Relaxed structures from a DFT study of randomly placed Nb vacancies in NbSi2 (P6222); 5.8 per 100 lattice sites, or 17% of the Nb sites

They can include metastable forms, forms that only their symmetry keeps from distorting, and reference structures, such as a clean host or a free molecule. Many lattices were held, and may come from another functional. Learned potentials proposed many of the starting structures, and made any amorphous part.

A periodic cell (52 Nb and 126 Si atoms), relaxed in PBEsol with the lattice free:
178
Lattice="-11.84 4.1193 -0.0105 2.3583 4.1245 -13.1371 -7.0886 -12.297 -6.5462" pbc="T T T"
Nb -10.657 -6.132 -18.613
Nb -5.95 -6.075 -18.558
Si -12.979 -4.719 -18.613
Si -15.418 -3.323 -18.646
Si -8.365 -4.715 -18.506
Si -2.298 -2.813 -16.545
Nb -7.08 -8.162 -16.389
Si -9.428 -6.787 -16.402
Si -4.715 -6.849 -16.391
Si -11.764 -5.294 -16.431
Si -7.057 -5.213 -16.356
Nb -14.174 -4.076 -16.416
Si -11.903 -2.592 -16.36
Si -14.267 -1.21 -16.449
Si -6.956 -2.626 -16.341
Si -9.396 -1.869 -16.343
Si -4.555 -2.005 -16.195
Si -7.905 -0.947 -14.403
Si -10.726 0.696 -14.424
Si -10.571 -4.721 -14.278
Si -8.358 -3.449 -14.304
Si -3.69 -3.434 -14.297
Nb -1.232 -2.025 -14.254
Si -12.948 -0.605 -14.342
Si -5.979 0.559 -14.285
Si -1.182 0.661 -14.254
Nb -3.646 2.019 -14.292
Si -10.725 3.48 -14.283
Si -8.278 4.764 -14.273
Si -8.298 -8.812 -14.189
Si -10.576 -7.5 -14.211
Si -5.844 -7.449 -14.168
Nb -12.961 -6.146 -14.227
Nb -8.21 -6.095 -14.205
Si -15.402 -4.722 -14.223
Si -12.925 -3.421 -14.217
Nb -15.319 -2.014 -14.218
Nb -10.614 -2.002 -14.181
Si -3.755 -0.701 -14.206
Si -6.069 3.416 -14.207
Si -5.826 -5.029 -13.78
Si -8.283 3.343 -12.163
Si -5.879 -3.269 -12.126
Si -5.89 -0.743 -12.103
Si -10.549 -0.581 -12.075
Si -1.138 -0.646 -12.066
Si -13.078 0.667 -12.095
Si -8.301 0.747 -12.145
Si -3.611 0.683 -12.053
Nb -5.938 2.022 -12.061
Nb -10.665 2.085 -12.083
Nb -1.204 2.073 -12.059
Si -3.531 3.457 -12.067
Si -10.705 4.787 -12.085
Si -5.973 4.765 -12.052
Nb -8.308 6.184 -12.088
Si -10.583 -8.818 -12.017
Si -5.837 -8.803 -11.972
Si -13.041 -7.552 -12.009
Si -8.319 -7.504 -11.987
Nb -15.374 -6.115 -12.018
Nb -10.642 -6.107 -12.009
Si -12.971 -4.743 -12.017
Si -8.163 -4.719 -12.029
Si -3.499 -4.725 -12.027
Si -15.453 -3.4 -12.025
Si -10.671 -3.422 -12.036
Nb -13.006 -2.015 -12.041
Nb -8.275 -2.01 -12.048
Nb -3.512 -2.037 -12.005
Si 1.205 3.484 -12.043
Si -1.251 4.798 -12.029
Si -4.822 -6.762 -9.916
Si -7.024 -5.453 -9.879
Si -7.083 -2.775 -9.852
Si -2.351 -2.774 -9.851
Si -14.229 -1.272 -9.867
Si -9.454 -1.275 -9.852
Si -4.747 -1.265 -9.855
Nb -11.821 0.032 -9.868
Nb -2.362 0.031 -9.866
Si -9.433 1.333 -9.899
Si -4.753 1.329 -9.853
Si 0.01 1.351 -9.867
Si -11.816 2.829 -9.886
Si -7.096 2.822 -9.868
Si -2.366 2.856 -9.865
Nb -9.457 4.147 -9.883
Nb -4.738 4.136 -9.852
Si -7.087 5.445 -9.885
Si -9.463 6.965 -9.875
Si -9.456 -9.466 -9.824
Nb -11.82 -8.163 -9.808
Nb -7.086 -8.154 -9.8
Si -14.206 -6.858 -9.821
Si -9.433 -6.834 -9.787
Si -11.833 -5.383 -9.818
Nb -14.243 -4.068 -9.825
Nb -9.436 -4.081 -9.837
Nb -4.736 -4.043 -9.812
Si -11.827 -2.757 -9.848
Nb -7.098 0.021 -9.845
Si -7.008 -10.869 -9.735
Si -16.65 -5.488 -9.718
Si -15.333 -7.531 -7.663
Nb -15.359 -2.026 -7.684
Nb -10.668 -2.035 -7.656
Nb -5.892 -2.022 -7.653
Nb -1.166 -2.01 -7.678
Si -13.059 -0.626 -7.671
Si -3.588 -0.61 -7.669
Si -10.598 0.701 -7.69
Si -1.128 0.696 -7.666
Nb -8.284 2.054 -7.677
Nb -3.531 2.09 -7.691
Nb 1.188 2.104 -7.66
Si -10.69 3.509 -7.681
Si -8.218 4.778 -7.678
Nb -10.654 -10.232 -7.646
Si -13.096 -8.821 -7.637
Si -8.314 -8.806 -7.628
Si -10.581 -7.532 -7.596
Nb -13.017 -6.13 -7.636
Si -5.917 -4.83 -7.567
Si -15.512 -4.714 -7.604
Si -10.701 -4.715 -7.625
Si -12.987 -3.435 -7.636
Si -3.494 -3.429 -7.645
Si -8.256 -3.289 -7.573
Si -8.297 -0.731 -7.613
Si -5.907 0.786 -7.589
Si -5.911 3.352 -7.593
Si -5.905 -7.36 -7.517
Nb -8.298 -6.027 -7.543
Si -5.933 -9.122 -5.849
Nb -15.394 -6.139 -5.465
Si -3.559 -4.745 -5.475
Si -5.903 -3.417 -5.494
Nb -12.974 -1.972 -5.473
Nb -3.559 -1.983 -5.475
Si -10.561 -0.594 -5.508
Si -1.159 -0.606 -5.481
Si -8.308 0.649 -5.464
Si -13.104 0.709 -5.507
Si -3.693 0.721 -5.485
Nb -10.656 2.09 -5.498
Nb -1.182 2.076 -5.459
Si -8.191 3.418 -5.496
Si -10.703 4.814 -5.472
Si -12.98 -7.537 -5.35
Si -8.244 -7.546 -5.404
Nb -10.66 -6.101 -5.438
Si -13.085 -4.707 -5.424
Si -15.249 -3.381 -5.391
Si -5.921 -0.608 -5.449
Si -8.519 -4.388 -5.299
Si -10.819 -3.455 -5.283
Si -7.394 -2.856 -3.483
Si -4.847 1.421 -3.362
Nb -4.848 -4.131 -3.271
Si -2.424 -2.801 -3.287
Si -14.241 -1.327 -3.315
Si -9.565 -1.308 -3.301
Si -4.781 -1.318 -3.297
Nb -11.88 0.077 -3.346
Nb -2.393 0.057 -3.284
Si -9.483 1.344 -3.299
Si -7.029 2.704 -3.344
Si -11.86 2.848 -3.312
Nb -9.444 4.094 -3.33
Nb -7.178 -0.069 -3.23
Si -11.702 -2.531 -3.126
Nb -1.208 -2.014 -1.109
Si -3.633 -0.641 -1.107
Si -5.895 0.649 -1.112
Si -1.116 0.697 -1.08
Nb -8.302 2.034 -1.104
Si -10.708 3.496 -1.143

A periodic cell (52 Nb and 126 Si atoms), relaxed in PBEsol with the lattice free:
178
Lattice="-2.3573 4.0767 13.1495 11.8739 -4.1125 6.6018 7.0971 12.2541 -0.0034" pbc="T T T"
Si 1.185 0.766 1.031
Nb 3.588 2.064 1.139
Si 3.52 4.761 1.12
Nb 5.926 6.132 1.111
Si 5.834 8.844 1.083
Nb 8.338 10.227 1.123
Si 7.217 2.668 3.211
Si 4.63 9.59 3.208
Si 4.748 -1.359 3.305
Nb 2.379 0.001 3.292
Si 0.019 1.312 3.322
Si 4.778 1.264 3.295
Si 2.393 2.805 3.296
Nb 4.828 4.067 3.274
Si 2.435 5.473 3.346
Nb 7.054 8.21 3.268
Si 9.49 9.438 3.318
Si 7.099 10.97 3.314
Si 7.216 5.509 3.359
Si 4.664 6.76 3.376
Si 9.429 6.766 3.409
Si 12.894 8.802 5.347
Si 8.403 0.55 5.448
Si 8.26 3.412 5.448
Si 10.74 7.502 5.365
Si 5.922 -0.717 5.476
Si 3.641 0.655 5.477
Nb 10.67 1.985 5.494
Nb 1.252 2.064 5.478
Nb 5.966 2.055 5.483
Si 12.965 3.408 5.497
Si 3.545 3.513 5.479
Si 10.691 4.721 5.49
Si 1.293 4.768 5.534
Si 6.035 4.777 5.504
Nb 13.051 6.103 5.48
Si 5.835 7.481 5.507
Si 3.608 8.729 5.458
Si 8.289 8.755 5.482
Nb 5.869 10.228 5.502
Nb 10.616 10.208 5.501
Si 8.238 11.582 5.476
Si 10.654 -0.708 5.568
Si 5.921 13.07 5.574
Si 15.443 7.339 5.66
Si 8.336 -0.802 7.607
Nb 8.325 1.99 7.631
Si 3.552 4.834 7.608
Si 8.373 4.785 7.604
Si 3.583 7.393 7.596
Si 8.332 7.365 7.585
Si 13.139 7.499 7.626
Si 15.445 8.911 7.558
Si 13.077 -0.774 7.661
Si 5.911 0.621 7.657
Si 10.652 0.623 7.708
Nb 13.041 1.989 7.682
Nb 3.563 2.058 7.672
Si 1.172 3.432 7.69
Si 5.978 3.435 7.665
Si 15.488 3.451 7.723
Si 13.029 4.717 7.673
Nb 1.189 6.136 7.743
Nb 5.978 6.098 7.729
Nb 10.7 6.108 7.682
Si 17.845 7.487 7.728
Si 5.895 8.82 7.68
Si 10.629 8.771 7.652
Nb 3.539 10.18 7.665
Nb 8.289 10.198 7.67
Nb 13.03 10.181 7.701
Si 10.711 11.596 7.667
Si 5.964 11.659 7.686
Si 8.188 12.922 7.657
Nb 10.712 -2.069 7.761
Si 10.648 3.436 7.752
Si 7.136 2.753 9.789
Si 14.308 6.749 9.777
Nb 9.468 12.27 9.844
Si 7.022 13.655 9.788
Si 9.523 -1.247 9.914
Nb 7.141 0.007 9.874
Nb 11.911 0.021 9.903
Si 4.759 1.304 9.857
Si 11.786 2.716 9.918
Si 2.355 2.783 9.868
Nb 14.188 4.026 9.888
Nb -0.016 4.116 9.874
Nb 4.77 4.068 9.876
Si 7.154 5.331 9.912
Si 11.839 5.32 9.851
Si 2.377 5.374 9.879
Si 4.766 6.848 9.885
Si 9.482 6.833 9.853
Nb 2.346 8.137 9.87
Nb 7.124 8.136 9.873
Nb 11.889 8.128 9.851
Nb 16.613 8.189 9.924
Si 4.736 9.433 9.862
Si 9.504 9.425 9.861
Si 14.263 9.452 9.876
Si 7.114 10.92 9.876
Si 11.865 10.935 9.872
Nb 4.728 12.207 9.885
Si 9.545 1.34 9.95
Si 8.357 3.393 11.815
Nb 5.943 2.082 12.032
Si 10.675 4.546 12.008
Nb 3.542 6.124 12.048
Si 8.289 0.823 12.089
Si 13.013 3.344 12.097
Si 3.496 3.435 12.072
Si -1.245 3.478 12.061
Si 1.196 4.74 12.071
Si 5.92 4.85 12.138
Nb 8.364 6.037 12.073
Nb 13.022 6.074 12.054
Si 5.937 7.372 12.134
Si 10.647 7.446 12.05
Si 1.1 7.499 12.085
Si 15.354 7.491 12.079
Si 3.579 8.813 12.058
Si 8.363 8.775 12.062
Si 13.097 8.812 12.059
Nb 5.945 10.159 12.064
Nb 10.683 10.194 12.064
Nb 15.405 10.268 12.094
Si 3.507 11.59 12.061
Si 8.256 11.601 12.068
Si 13.009 11.625 12.089
Si 5.995 12.897 12.065
Si 10.717 12.885 12.07
Nb 8.289 14.27 12.069
Si 10.742 -0.75 12.189
Si 10.742 0.692 14.129
Nb 3.609 2.033 14.247
Si 6.024 3.463 14.234
Si 3.59 4.737 14.245
Nb 10.665 6.033 14.242
Si 3.661 7.495 14.23
Nb 8.292 10.17 14.218
Si 8.432 -0.57 14.268
Si 5.89 0.658 14.285
Si 10.764 3.302 14.261
Si 1.283 3.423 14.257
Si 8.189 4.675 14.268
Si 13.004 4.687 14.261
Si 8.314 7.437 14.251
Si 13.108 7.491 14.256
Si 5.877 8.764 14.274
Si 10.608 8.776 14.262
Si 15.393 8.833 14.277
Nb 13.013 10.2 14.277
Si 5.996 11.587 14.265
Si 10.615 11.607 14.363
Si 8.399 12.857 14.364
Si 9.476 1.328 16.264
Nb 4.766 4.025 16.432
Nb 9.432 4.045 16.436
Si 7.058 5.464 16.395
Si 9.488 6.854 16.439
Nb 7.145 8.157 16.439
Si 9.491 9.502 16.444
Si 16.689 10.816 16.422
Nb 14.279 12.202 16.448
Si 11.845 5.343 16.452
Si 14.224 6.825 16.457
Nb 11.875 8.131 16.453
Si 14.239 9.45 16.472
Si 11.87 10.964 16.49
Si 7.072 2.6 16.617
Si 11.765 2.658 16.561
Si 11.926 13.612 16.593
Si 10.7 4.639 18.639
Nb 15.477 10.184 18.646
Si 8.154 0.637 18.739
Nb 13.015 6.105 18.656
Si 13.07 8.907 18.739

A periodic cell (52 Nb and 126 Si atoms), relaxed in PBEsol with the lattice free:
178
Lattice="-4.7287 -0.0118 13.1647 11.7726 -4.0755 6.5677 7.1015 12.3234 -0.008" pbc="T T T"
Si 1.155 0.608 1.108
Si 3.51 4.765 1.094
Nb 5.902 6.157 1.137
Si 5.904 8.905 1.108
Si 7.17 2.882 3.248
Si 9.359 9.638 3.182
Si 7.164 10.897 3.162
Si 4.717 -1.269 3.256
Nb 2.383 0.033 3.305
Si -0.025 1.278 3.28
Si 4.8 1.32 3.285
Si 2.396 2.778 3.304
Nb 4.755 4.144 3.297
Si 2.362 5.413 3.297
Si 4.728 6.93 3.306
Si 9.373 6.999 3.284
Nb 7.077 8.19 3.281
Nb 11.764 8.267 3.266
Si 4.744 9.584 3.277
Si 7.206 5.469 3.381
Si 5.968 -0.607 5.393
Si -1.26 0.604 5.386
Si 8.183 0.682 5.422
Nb 5.952 2.129 5.449
Si 8.326 3.614 5.444
Nb 12.917 6.185 5.436
Nb 10.679 10.285 5.438
Nb 8.242 -2.05 5.509
Si 1.133 -0.785 5.506
Si 10.553 -0.632 5.482
Si 3.589 0.78 5.528
Nb 1.151 1.997 5.458
Nb 10.557 2.094 5.5
Si 12.891 3.462 5.455
Si 1.247 4.731 5.49
Si 6 4.815 5.463
Nb 3.538 6.122 5.487
Si 5.897 7.549 5.48
Si 10.561 7.487 5.477
Si 15.271 7.592 5.48
Si 3.622 8.848 5.472
Si 13.017 8.909 5.478
Nb 5.918 10.236 5.472
Si 3.543 3.36 5.58
Si 10.571 4.854 5.572
Si 8.318 8.948 5.565
Si 5.685 0.723 7.631
Si 8.222 4.916 7.612
Nb 15.289 6.169 7.648
Si 8.256 7.498 7.558
Si 6.088 11.633 7.633
Nb 5.86 -1.994 7.697
Nb 10.609 -2.022 7.659
Si 13.022 -0.653 7.688
Si 3.455 -0.582 7.68
Si 8.267 -0.611 7.663
Si 1.245 0.489 7.696
Si 10.53 0.702 7.68
Nb -1.105 2.002 7.695
Nb 8.216 2.118 7.672
Nb 12.945 2.094 7.669
Si 1.367 3.366 7.677
Si 5.895 3.539 7.662
Si 10.618 3.499 7.712
Si 15.374 3.49 7.67
Si 3.615 4.706 7.73
Si 12.841 4.819 7.65
Nb 1.23 6.113 7.694
Nb 5.885 6.179 7.669
Si 3.62 7.553 7.665
Si 12.984 7.599 7.653
Si 5.911 8.88 7.667
Si 15.398 8.867 7.742
Si 10.479 9.007 7.679
Nb 3.557 10.266 7.664
Si 17.605 7.584 7.8
Nb 6.996 0.056 9.838
Si 4.564 1.388 9.802
Si 2.557 2.791 9.831
Si 6.946 2.82 9.834
Nb 14.097 4.159 9.847
Si 11.686 5.557 9.77
Si 9.472 6.844 9.77
Si 14.141 6.954 9.829
Si 7.206 10.895 9.764
Si 7.077 -2.768 9.869
Si 9.384 -1.312 9.855
Si 4.595 -1.225 9.872
Nb -2.304 -0.037 9.865
Nb 11.777 0.016 9.872
Si 0.145 1.235 9.868
Si 9.384 1.329 9.863
Si 11.76 2.811 9.877
Nb 0.091 4.082 9.869
Nb 9.365 4.117 9.891
Si 2.515 5.413 9.944
Si 6.973 5.407 9.885
Si 4.677 6.861 9.898
Nb 2.385 8.181 9.866
Nb 7.077 8.165 9.891
Nb 11.777 8.293 9.86
Si 4.739 9.49 9.852
Si 9.354 9.568 9.851
Si 1.226 -0.629 11.954
Si 3.479 0.63 12.01
Si 3.572 3.524 12.004
Si 5.854 4.736 12.008
Si 10.66 4.78 12.044
Nb 8.239 6.157 12.042
Nb 12.987 6.177 12.031
Si 5.823 7.522 12.044
Si 10.549 7.555 12.043
Si 15.416 7.592 11.962
Nb 5.972 10.253 12.002
Nb 3.519 -2.064 12.089
Nb 8.217 -2.022 12.078
Si 10.541 -0.668 12.054
Si 5.813 -0.646 12.059
Si -1.087 0.633 12.053
Si 8.261 0.668 12.053
Nb 1.223 2.09 12.063
Nb 5.841 2.061 12.062
Nb 10.584 2.066 12.065
Si -1.179 3.441 12.065
Si 8.151 3.453 12.067
Si 12.913 3.458 12.058
Si 1.329 4.789 12.089
Si 1.167 7.553 12.103
Si 8.316 8.855 12.066
Si 13.021 8.893 12.058
Si 3.547 8.98 12.19
Si 3.566 11.511 12.153
Si 3.518 7.431 14.096
Si 8.199 -3.459 14.242
Si -1.143 -0.665 14.232
Si 5.808 0.686 14.249
Si 10.584 0.65 14.25
Nb -1.146 2.035 14.249
Nb 3.541 2.094 14.197
Si 3.555 4.837 14.245
Si 8.175 4.777 14.239
Nb 5.881 6.189 14.235
Si 8.268 7.563 14.242
Si 5.799 8.92 14.229
Nb 8.254 10.27 14.231
Nb 5.845 -2.037 14.279
Si 8.307 -0.666 14.265
Si 3.441 -0.608 14.329
Si 1.222 0.636 14.301
Nb 8.218 2.06 14.269
Si 1.241 3.439 14.27
Si 5.813 3.506 14.323
Si 10.667 3.453 14.256
Si 12.932 4.778 14.256
Nb 10.602 6.164 14.256
Si 13.032 7.558 14.25
Si 10.553 8.885 14.257
Nb 7.049 0.001 16.44
Si 4.632 1.314 16.423
Si 9.421 1.32 16.442
Si 6.963 2.812 16.446
Nb 9.394 4.113 16.433
Si 6.997 5.429 16.422
Si 11.792 5.429 16.446
Si 9.405 6.935 16.439
Nb 11.787 8.228 16.44
Si 9.436 9.584 16.44
Si 7.068 -2.794 16.459
Si 9.463 -1.332 16.452
Si 4.63 -1.247 16.476
Si 11.816 2.795 16.468
Si 14.175 6.914 16.45
Si 8.29 0.656 18.64
Nb 10.596 2.059 18.63
Si 10.653 4.766 18.632
Nb 12.942 6.189 18.622
Si 5.933 -3.467 18.661
Nb 8.264 -2.063 18.656
